Relaxed structures from a DFT study of interstitial F at the Σ3 (111)[1-10] symmetric tilt grain boundary in CsCl-type RuAl

They can include metastable forms and reference structures, such as a clean host or a free molecule. Learned potentials proposed many of the starting structures, and made any amorphous part.

A periodic cell (Al56FRu56), relaxed in r2SCAN with the first 20 atoms held:
113
Lattice="8.4373 0 0 4.2186 7.3069 0 0 0 24.9677" pbc="T T T"
Al 4.219 1.218 0
Al 8.437 1.218 0
Al 6.328 4.871 0
Al 10.547 4.871 0
Ru 2.109 0 1.16
Ru 6.328 0 1.16
Ru 4.219 3.653 1.16
Ru 8.437 3.653 1.16
Al 2.109 2.436 1.958
Al 6.328 2.436 1.958
Al 4.219 6.089 1.958
Al 8.437 6.089 1.958
Al 2.109 2.436 23.01
Al 6.328 2.436 23.01
Al 4.219 6.089 23.01
Al 8.437 6.089 23.01
Ru 2.109 0 23.808
Ru 6.328 0 23.808
Ru 4.219 3.653 23.808
Ru 8.437 3.653 23.808
Ru 4.219 1.216 2.614
Ru 8.437 1.217 2.612
Ru 6.329 4.871 2.614
Ru 10.546 4.871 2.614
Al 4.219 3.652 3.748
Al 8.438 3.652 3.748
Al 6.328 7.305 3.748
Al 10.547 7.305 3.748
Ru 2.11 2.435 4.486
Ru 6.328 2.434 4.486
Ru 4.219 6.087 4.486
Ru 8.438 6.088 4.488
Al 8.438 1.217 5.348
Al 4.219 1.218 5.358
Al 6.328 4.87 5.358
Al 10.548 4.87 5.358
Ru 2.111 -0.001 6.236
Ru 6.328 0 6.236
Ru 4.219 3.654 6.236
Ru 8.438 3.654 6.236
Al 2.112 2.438 7.114
Al 6.326 2.438 7.114
Al 4.219 6.088 7.114
Al 8.438 6.09 7.121
Ru 4.219 1.219 7.988
Ru 8.438 1.22 7.965
Ru 6.33 4.874 7.988
Ru 10.546 4.873 7.989
Al 2.106 0.004 8.725
Al 6.332 0.005 8.725
Al 4.219 3.656 8.728
Al 8.438 3.651 8.725
Ru 2.093 2.427 9.858
Ru 6.345 2.427 9.859
Ru 4.22 6.111 9.859
Ru 8.439 6.09 9.871
Al 4.219 1.233 10.514
Al 8.438 1.221 10.488
Al 6.315 4.865 10.514
Al 10.562 4.864 10.514
Ru 4.22 3.653 11.308
Ru 8.438 3.709 11.316
Ru 6.374 7.281 11.316
Ru 10.501 7.281 11.316
F 8.437 1.207 12.483
Al 2.204 2.497 12.483
Al 6.234 2.496 12.484
Al 4.218 5.976 12.484
Al 8.437 6.093 12.484
Ru 4.218 3.653 13.66
Ru 8.437 3.708 13.652
Ru 6.372 7.282 13.652
Ru 10.5 7.281 13.653
Al 4.218 1.233 14.454
Al 8.436 1.221 14.481
Al 6.314 4.865 14.453
Al 10.559 4.864 14.454
Ru 2.092 2.427 15.109
Ru 6.344 2.427 15.109
Ru 4.218 6.111 15.109
Ru 8.437 6.09 15.097
Al 2.105 0.004 16.243
Al 6.331 0.004 16.243
Al 4.218 3.656 16.24
Al 8.437 3.651 16.243
Ru 4.218 1.219 16.98
Ru 8.437 1.22 17.003
Ru 6.328 4.873 16.979
Ru 10.545 4.874 16.98
Al 8.437 6.09 17.847
Al 2.111 2.438 17.854
Al 6.325 2.438 17.854
Al 4.218 6.087 17.854
Ru 2.109 -0.001 18.732
Ru 6.327 -0.001 18.732
Ru 4.218 3.654 18.732
Ru 8.437 3.654 18.732
Al 4.218 1.218 19.61
Al 8.437 1.217 19.62
Al 6.327 4.87 19.61
Al 10.547 4.87 19.61
Ru 2.109 2.434 20.482
Ru 6.327 2.434 20.482
Ru 4.218 6.087 20.482
Ru 8.437 6.088 20.48
Al 4.218 3.652 21.22
Al 8.437 3.652 21.22
Al 6.328 7.305 21.22
Al 10.546 7.305 21.22
Ru 4.218 1.216 22.354
Ru 8.437 1.217 22.356
Ru 6.329 4.871 22.354
Ru 10.545 4.871 22.354

A periodic cell (Al56FRu56), relaxed in r2SCAN with the first 20 atoms held:
113
Lattice="8.4373 0 0 4.2186 7.3069 0 0 0 24.9677" pbc="T T T"
Al 4.219 1.218 0
Al 8.437 1.218 0
Al 6.328 4.871 0
Al 10.547 4.871 0
Ru 2.109 0 1.16
Ru 6.328 0 1.16
Ru 4.219 3.653 1.16
Ru 8.437 3.653 1.16
Al 2.109 2.436 1.958
Al 6.328 2.436 1.958
Al 4.219 6.089 1.958
Al 8.437 6.089 1.958
Al 2.109 2.436 23.01
Al 6.328 2.436 23.01
Al 4.219 6.089 23.01
Al 8.437 6.089 23.01
Ru 2.109 0 23.808
Ru 6.328 0 23.808
Ru 4.219 3.653 23.808
Ru 8.437 3.653 23.808
Ru 4.218 1.22 2.608
Ru 8.442 1.221 2.607
Ru 6.33 4.879 2.601
Ru 10.549 4.873 2.61
Al 2.114 0.013 3.746
Al 6.334 0.01 3.725
Al 4.223 3.661 3.727
Al 8.444 3.66 3.726
Ru 2.115 2.447 4.466
Ru 6.336 2.439 4.467
Ru 4.22 6.106 4.467
Ru 8.45 6.104 4.468
Al 6.335 4.884 5.249
Al 4.222 1.235 5.326
Al 8.452 1.232 5.339
Al 10.555 4.883 5.336
Ru 2.12 0.015 6.239
Ru 6.338 0.016 6.203
Ru 4.232 3.674 6.198
Ru 8.443 3.672 6.196
Al 6.343 2.432 7.076
Al 2.118 2.459 7.061
Al 4.202 6.123 7.079
Al 8.478 6.12 7.081
Ru 6.341 4.919 7.79
Ru 4.215 1.235 7.932
Ru 10.558 4.894 7.943
Ru 8.469 1.231 7.966
Al 6.333 0.026 8.7
Al 4.266 3.671 8.679
Al 8.43 3.681 8.673
Al 2.123 0.041 8.803
Ru 2.135 2.569 9.699
Ru 6.375 2.42 9.755
Ru 4.202 6.107 9.789
Ru 8.443 6.138 9.81
Al 6.313 4.864 10.104
Al 4.234 1.269 10.432
Al 8.523 1.243 10.513
Al 10.543 4.921 10.499
Ru 6.353 0.05 11.306
Ru 4.207 3.647 11.274
Ru 8.421 3.727 11.253
F 1.54 0.992 11.86
Ru 6.306 4.972 12.399
Al 6.328 2.37 12.508
Al 2.077 2.667 12.515
Al 8.614 6.123 12.545
Al 3.974 6.016 12.559
Ru 6.328 7.125 13.642
Ru 6.328 0.025 13.703
Ru 4.248 3.629 13.674
Ru 8.362 3.654 13.658
Al 4.149 1.179 14.465
Al 8.467 1.197 14.516
Al 10.52 4.862 14.504
Al 6.305 4.809 14.786
Ru 2.095 2.447 15.151
Ru 6.306 2.352 15.237
Ru 4.166 6.064 15.262
Ru 8.442 6.072 15.256
Al 6.311 7.293 16.177
Al 4.208 3.627 16.266
Al 8.417 3.625 16.257
Al 10.528 7.273 16.292
Ru 4.191 1.198 17.031
Ru 8.433 1.195 17.045
Ru 10.532 4.838 17.043
Ru 6.315 4.854 17.159
Al 2.097 2.414 17.881
Al 6.313 2.394 17.896
Al 4.186 6.075 17.898
Al 8.445 6.078 17.896
Ru 6.317 7.289 18.734
Ru 4.208 3.632 18.764
Ru 8.426 3.634 18.758
Ru 10.535 7.29 18.777
Al 4.205 1.201 19.642
Al 8.433 1.202 19.648
Al 10.537 4.854 19.646
Al 6.319 4.857 19.704
Ru 2.102 2.422 20.496
Ru 6.321 2.417 20.503
Ru 4.207 6.077 20.502
Ru 8.434 6.078 20.501
Al 4.212 3.64 21.241
Al 8.432 3.64 21.238
Al 6.322 7.297 21.225
Al 10.54 7.297 21.248
Ru 4.213 1.212 22.359
Ru 8.437 1.213 22.358
Ru 6.326 4.869 22.365
Ru 10.544 4.865 22.357

A slab (Al56FRu56, net moment 9 μB), relaxed in r2SCAN with the first 20 atoms held:
113
Lattice="8.4373 0 0 4.2186 7.3069 0 0 0 36.33" pbc="T T F"
Al 2.105 2.441 15.773
Al 6.323 2.441 15.773
Al 4.214 6.095 15.773
Al 8.433 6.095 15.773
Ru 2.105 0.006 16.574
Ru 6.323 0.006 16.574
Ru 4.214 3.659 16.574
Ru 8.433 3.659 16.574
Al 4.214 1.224 17.731
Al 8.433 1.224 17.731
Al 6.323 4.877 17.731
Al 10.542 4.877 17.731
Ru 2.105 0.006 18.892
Ru 6.323 0.006 18.892
Ru 4.214 3.659 18.892
Ru 8.433 3.659 18.892
Al 2.105 2.441 19.678
Al 6.323 2.441 19.678
Al 4.214 6.095 19.678
Al 8.433 6.095 19.678
Ru 4.049 3.619 6.49
Ru 8.268 3.619 6.49
Ru 6.489 7.272 6.49
Ru 10.708 7.272 6.49
Al 4.371 1.214 7.216
Al 8.589 1.214 7.217
Al 6.168 4.868 7.216
Al 10.386 4.868 7.216
Ru 2.21 2.451 7.919
Ru 6.429 2.451 7.919
Ru 4.11 6.105 7.919
Ru 8.329 6.105 7.919
Al 2.06 0.01 8.976
Al 6.278 0.01 8.976
Al 4.26 3.663 8.976
Al 8.479 3.663 8.976
Ru 4.207 1.225 9.763
Ru 8.425 1.225 9.763
Ru 6.332 4.879 9.763
Ru 10.551 4.879 9.763
Al 2.103 2.442 10.619
Al 6.321 2.442 10.619
Al 4.217 6.096 10.619
Al 8.436 6.096 10.619
Ru 2.104 0.004 11.483
Ru 6.323 0.004 11.483
Ru 4.216 3.658 11.483
Ru 8.434 3.658 11.483
Al 4.215 1.223 12.383
Al 8.434 1.223 12.383
Al 6.323 4.877 12.384
Al 10.541 4.877 12.384
Ru 2.107 2.441 13.242
Ru 6.326 2.441 13.242
Ru 4.212 6.095 13.242
Ru 8.431 6.095 13.242
Al 2.103 0.005 13.98
Al 6.322 0.005 13.98
Al 4.216 3.659 13.98
Al 8.434 3.659 13.979
Ru 4.213 1.224 15.11
Ru 8.432 1.224 15.11
Ru 6.325 4.877 15.111
Ru 10.543 4.877 15.11
Ru 4.217 1.225 20.36
Ru 8.432 1.227 20.355
Ru 6.326 4.875 20.355
Ru 10.541 4.876 20.351
Al 2.107 0.006 21.48
Al 6.325 0.007 21.483
Al 4.217 3.658 21.483
Al 8.433 3.658 21.491
Ru 2.107 2.442 22.214
Ru 6.326 2.442 22.225
Ru 4.217 6.095 22.206
Ru 8.435 6.095 22.214
Al 4.215 1.223 23.086
Al 8.436 1.224 23.08
Al 6.326 4.878 23.079
Al 10.547 4.879 23.063
Ru 2.107 0.005 23.973
Ru 6.326 0.01 23.98
Ru 4.22 3.657 23.98
Ru 8.437 3.661 23.997
Al 2.114 2.431 24.809
Al 4.22 6.097 24.787
Al 8.43 6.106 24.808
Al 6.325 2.441 24.852
Ru 4.223 1.226 25.704
Ru 8.429 1.226 25.694
Ru 6.327 4.87 25.694
Ru 10.544 4.876 25.662
Al 2.113 0.009 26.549
Al 6.322 0.017 26.563
Al 4.225 3.648 26.562
Al 8.429 3.654 26.605
Ru 4.217 6.094 27.343
Ru 2.102 2.441 27.381
Ru 8.433 6.088 27.381
Ru 6.338 2.447 27.503
Al 10.527 4.866 28.19
Al 4.203 1.214 28.266
Al 8.433 1.229 28.254
Al 6.33 4.87 28.254
Ru 4.171 3.69 29.141
Ru 6.292 7.292 29.142
Ru 10.55 7.256 29.141
Ru 8.517 3.704 29.244
Al 2.152 2.38 29.84
Al 4.226 6.097 29.822
Al 8.406 6.16 29.839
Al 6.161 2.345 29.961
F 7.269 2.987 31.1

A slab (Al56FRu56, net moment 8.2 μB), relaxed in r2SCAN with the first 20 atoms held:
113
Lattice="8.4373 0 0 4.2186 7.3069 0 0 0 36.33" pbc="T T F"
Al 2.105 2.441 15.773
Al 6.323 2.441 15.773
Al 4.214 6.095 15.773
Al 8.433 6.095 15.773
Ru 2.105 0.006 16.574
Ru 6.323 0.006 16.574
Ru 4.214 3.659 16.574
Ru 8.433 3.659 16.574
Al 4.214 1.224 17.731
Al 8.433 1.224 17.731
Al 6.323 4.877 17.731
Al 10.542 4.877 17.731
Ru 2.105 0.006 18.892
Ru 6.323 0.006 18.892
Ru 4.214 3.659 18.892
Ru 8.433 3.659 18.892
Al 2.105 2.441 19.678
Al 6.323 2.441 19.678
Al 4.214 6.095 19.678
Al 8.433 6.095 19.678
F 8.774 1.048 5.399
Ru 2.008 0.043 6.444
Ru 4.356 3.534 6.492
Ru 8.421 3.89 6.48
Ru 10.552 7.213 6.545
Al 8.39 1.396 7.138
Al 4.142 1.114 7.245
Al 10.677 4.749 7.237
Al 6.279 4.984 7.259
Ru 6.252 2.471 7.877
Ru 8.503 6.014 7.9
Ru 4.175 6.198 7.922
Ru 2.104 2.4 7.989
Al 6.362 7.291 8.945
Al 6.299 0.037 9.004
Al 8.432 3.626 8.967
Al 4.192 3.694 8.976
Ru 8.435 1.216 9.738
Ru 4.211 1.232 9.779
Ru 6.324 4.876 9.771
Ru 10.536 4.887 9.774
Al 2.097 2.445 10.627
Al 6.332 2.439 10.61
Al 4.212 6.099 10.62
Al 8.431 6.097 10.616
Ru 2.108 0.003 11.472
Ru 6.321 0.008 11.493
Ru 4.22 3.661 11.481
Ru 8.43 3.662 11.48
Al 4.211 1.226 12.393
Al 8.436 1.225 12.368
Al 6.322 4.88 12.391
Al 10.545 4.874 12.387
Ru 2.103 2.441 13.243
Ru 6.324 2.442 13.241
Ru 4.213 6.1 13.243
Ru 8.435 6.093 13.242
Al 2.106 0.005 13.975
Al 6.324 0.008 13.986
Al 4.215 3.661 13.978
Al 8.432 3.658 13.979
Ru 4.213 1.226 15.111
Ru 8.434 1.224 15.109
Ru 6.323 4.878 15.112
Ru 10.542 4.877 15.111
Ru 4.214 1.224 20.355
Ru 8.433 1.224 20.354
Ru 6.324 4.877 20.354
Ru 10.542 4.877 20.354
Al 2.105 0.005 21.484
Al 6.324 0.005 21.483
Al 4.214 3.659 21.484
Al 8.433 3.659 21.484
Ru 2.105 2.441 22.214
Ru 6.323 2.441 22.214
Ru 4.214 6.095 22.214
Ru 8.433 6.095 22.214
Al 4.214 1.224 23.08
Al 8.433 1.224 23.08
Al 6.323 4.877 23.08
Al 10.542 4.877 23.08
Ru 2.105 0.006 23.98
Ru 6.323 0.006 23.98
Ru 4.214 3.659 23.98
Ru 8.433 3.659 23.98
Al 2.105 2.441 24.809
Al 6.323 2.441 24.809
Al 4.214 6.094 24.809
Al 8.433 6.094 24.809
Ru 4.214 1.222 25.696
Ru 8.433 1.222 25.696
Ru 6.323 4.876 25.696
Ru 10.542 4.876 25.696
Al 2.105 0.004 26.571
Al 6.323 0.004 26.571
Al 4.214 3.658 26.571
Al 8.433 3.658 26.571
Ru 2.105 2.439 27.387
Ru 6.323 2.439 27.387
Ru 4.214 6.093 27.387
Ru 8.433 6.093 27.387
Al 4.214 1.222 28.25
Al 8.433 1.222 28.251
Al 6.323 4.876 28.25
Al 10.542 4.876 28.25
Ru 2.105 0.004 29.177
Ru 6.323 0.004 29.177
Ru 4.214 3.658 29.177
Ru 8.433 3.658 29.177
Al 2.105 2.438 29.837
Al 6.323 2.438 29.837
Al 4.214 6.092 29.837
Al 8.433 6.092 29.837

A slab (Al56FRu56, net moment 8.3 μB), relaxed in r2SCAN with the first 20 atoms held:
113
Lattice="8.4373 0 0 4.2186 7.3069 0 0 0 36.33" pbc="T T F"
Al 2.105 2.441 15.773
Al 6.323 2.441 15.773
Al 4.214 6.095 15.773
Al 8.433 6.095 15.773
Ru 2.105 0.006 16.574
Ru 6.323 0.006 16.574
Ru 4.214 3.659 16.574
Ru 8.433 3.659 16.574
Al 4.214 1.224 17.731
Al 8.433 1.224 17.731
Al 6.323 4.877 17.731
Al 10.542 4.877 17.731
Ru 2.105 0.006 18.892
Ru 6.323 0.006 18.892
Ru 4.214 3.659 18.892
Ru 8.433 3.659 18.892
Al 2.105 2.441 19.678
Al 6.323 2.441 19.678
Al 4.214 6.095 19.678
Al 8.433 6.095 19.678
F 6.379 7.304 4.423
Ru 2.142 0.013 6.286
Ru 6.368 0.051 6.521
Ru 8.317 3.579 6.476
Ru 4.241 3.676 6.538
Al 4.164 1.183 7.226
Al 8.566 1.169 7.218
Al 10.452 4.853 7.223
Al 6.346 4.996 7.224
Ru 6.348 2.448 7.827
Ru 2.136 2.447 7.948
Ru 4.176 6.065 7.908
Ru 8.43 6.12 7.968
Al 2.1 0.008 8.984
Al 4.212 3.656 8.996
Al 8.455 3.677 8.96
Al 10.532 7.306 8.985
Ru 4.219 1.228 9.772
Ru 8.428 1.227 9.751
Ru 6.323 4.874 9.758
Ru 10.547 4.88 9.774
Al 2.103 2.44 10.617
Al 6.327 2.444 10.604
Al 4.218 6.099 10.611
Al 8.431 6.095 10.622
Ru 2.103 0.006 11.489
Ru 6.326 0.01 11.485
Ru 4.218 3.659 11.489
Ru 8.431 3.658 11.476
Al 4.212 1.223 12.385
Al 8.435 1.225 12.376
Al 6.326 4.88 12.38
Al 10.54 4.878 12.387
Ru 2.105 2.442 13.243
Ru 6.324 2.443 13.238
Ru 4.214 6.096 13.241
Ru 8.432 6.096 13.244
Al 2.104 0.006 13.983
Al 6.324 0.006 13.981
Al 4.214 3.66 13.983
Al 8.433 3.66 13.977
Ru 4.215 1.225 15.111
Ru 8.432 1.225 15.111
Ru 6.324 4.876 15.111
Ru 10.542 4.878 15.113
Ru 4.214 1.224 20.355
Ru 8.432 1.224 20.354
Ru 6.324 4.877 20.354
Ru 10.542 4.877 20.354
Al 2.105 0.005 21.483
Al 6.323 0.005 21.483
Al 4.214 3.659 21.483
Al 8.433 3.659 21.484
Ru 2.105 2.441 22.214
Ru 6.323 2.441 22.214
Ru 4.214 6.095 22.214
Ru 8.433 6.095 22.214
Al 4.214 1.224 23.08
Al 8.433 1.224 23.08
Al 6.323 4.877 23.08
Al 10.542 4.877 23.08
Ru 2.105 0.006 23.98
Ru 6.323 0.006 23.98
Ru 4.214 3.659 23.98
Ru 8.433 3.659 23.98
Al 2.105 2.441 24.809
Al 6.323 2.441 24.809
Al 4.214 6.094 24.809
Al 8.433 6.094 24.809
Ru 4.214 1.222 25.696
Ru 8.433 1.222 25.696
Ru 6.323 4.876 25.696
Ru 10.542 4.876 25.695
Al 2.105 0.004 26.57
Al 6.323 0.004 26.571
Al 4.214 3.658 26.571
Al 8.433 3.658 26.571
Ru 2.105 2.439 27.387
Ru 6.323 2.439 27.387
Ru 4.214 6.093 27.387
Ru 8.433 6.093 27.387
Al 4.214 1.222 28.25
Al 8.433 1.222 28.25
Al 6.323 4.876 28.25
Al 10.542 4.876 28.25
Ru 2.105 0.004 29.177
Ru 6.323 0.004 29.177
Ru 4.214 3.658 29.177
Ru 8.433 3.658 29.177
Al 2.105 2.438 29.837
Al 6.323 2.438 29.837
Al 4.214 6.092 29.837
Al 8.433 6.092 29.837
